Relaxed crystal structures

AuSbSe (Pca21), relaxed in r2SCAN+D4:
{"group": "Pca2_1", "cell": {"a": 8.476, "b": 6.234, "c": 5.998}, "sites": [["Au", "4a", 0.0033, 0.2469, 0], ["Sb", "4a", 0.1052, 0.3676, 0.4], ["Se", "4a", 0.0986, 0.8679, 0.1126]]}

GaGeSe (P-3m1), relaxed in r2SCAN+D4:
{"group": "P-3m1", "cell": {"a": 3.851, "c": 11.268}, "sites": [["Ge", "2d", "1/3", "2/3", 0.039], ["Ga", "2d", "1/3", "2/3", 0.2545], ["Se", "2d", "1/3", "2/3", 0.6472]]}

GaGeSe (P63mc), relaxed in r2SCAN+D4:
{"group": "P6_3mc", "cell": {"a": 3.858, "c": 22.476}, "sites": [["Ge", "2a", 0, 0, 0.0194], ["Ga", "2a", 0, 0, 0.127], ["Se", "2b", "1/3", "2/3", 0.6759], ["Ge", "2b", "1/3", "2/3", 0.9806], ["Ga", "2b", "1/3", "2/3", 0.8724], ["Se", "2a", 0, 0, 0.8233]]}

GaGeSe (P63mc), relaxed in r2SCAN+rVV10:
{"group": "P6_3mc", "cell": {"a": 3.857, "c": 22.402}, "sites": [["Ge", "2a", 0, 0, 0.0196], ["Ga", "2a", 0, 0, 0.1276], ["Se", "2b", "1/3", "2/3", 0.6767], ["Ge", "2b", "1/3", "2/3", 0.9806], ["Ga", "2b", "1/3", "2/3", 0.8721], ["Se", "2a", 0, 0, 0.8227]]}

GaGeSe (P3m1), relaxed in r2SCAN+D4:
{"group": "P3m1", "cell": {"a": 3.859, "c": 11.203}, "sites": [["Ge", "1a", 0, 0, 0.0389], ["Ga", "1a", 0, 0, 0.2548], ["Se", "1c", "2/3", "1/3", 0.3529], ["Ge", "1b", "1/3", "2/3", 0.961], ["Ga", "1b", "1/3", "2/3", 0.7441], ["Se", "1a", 0, 0, 0.6456]]}
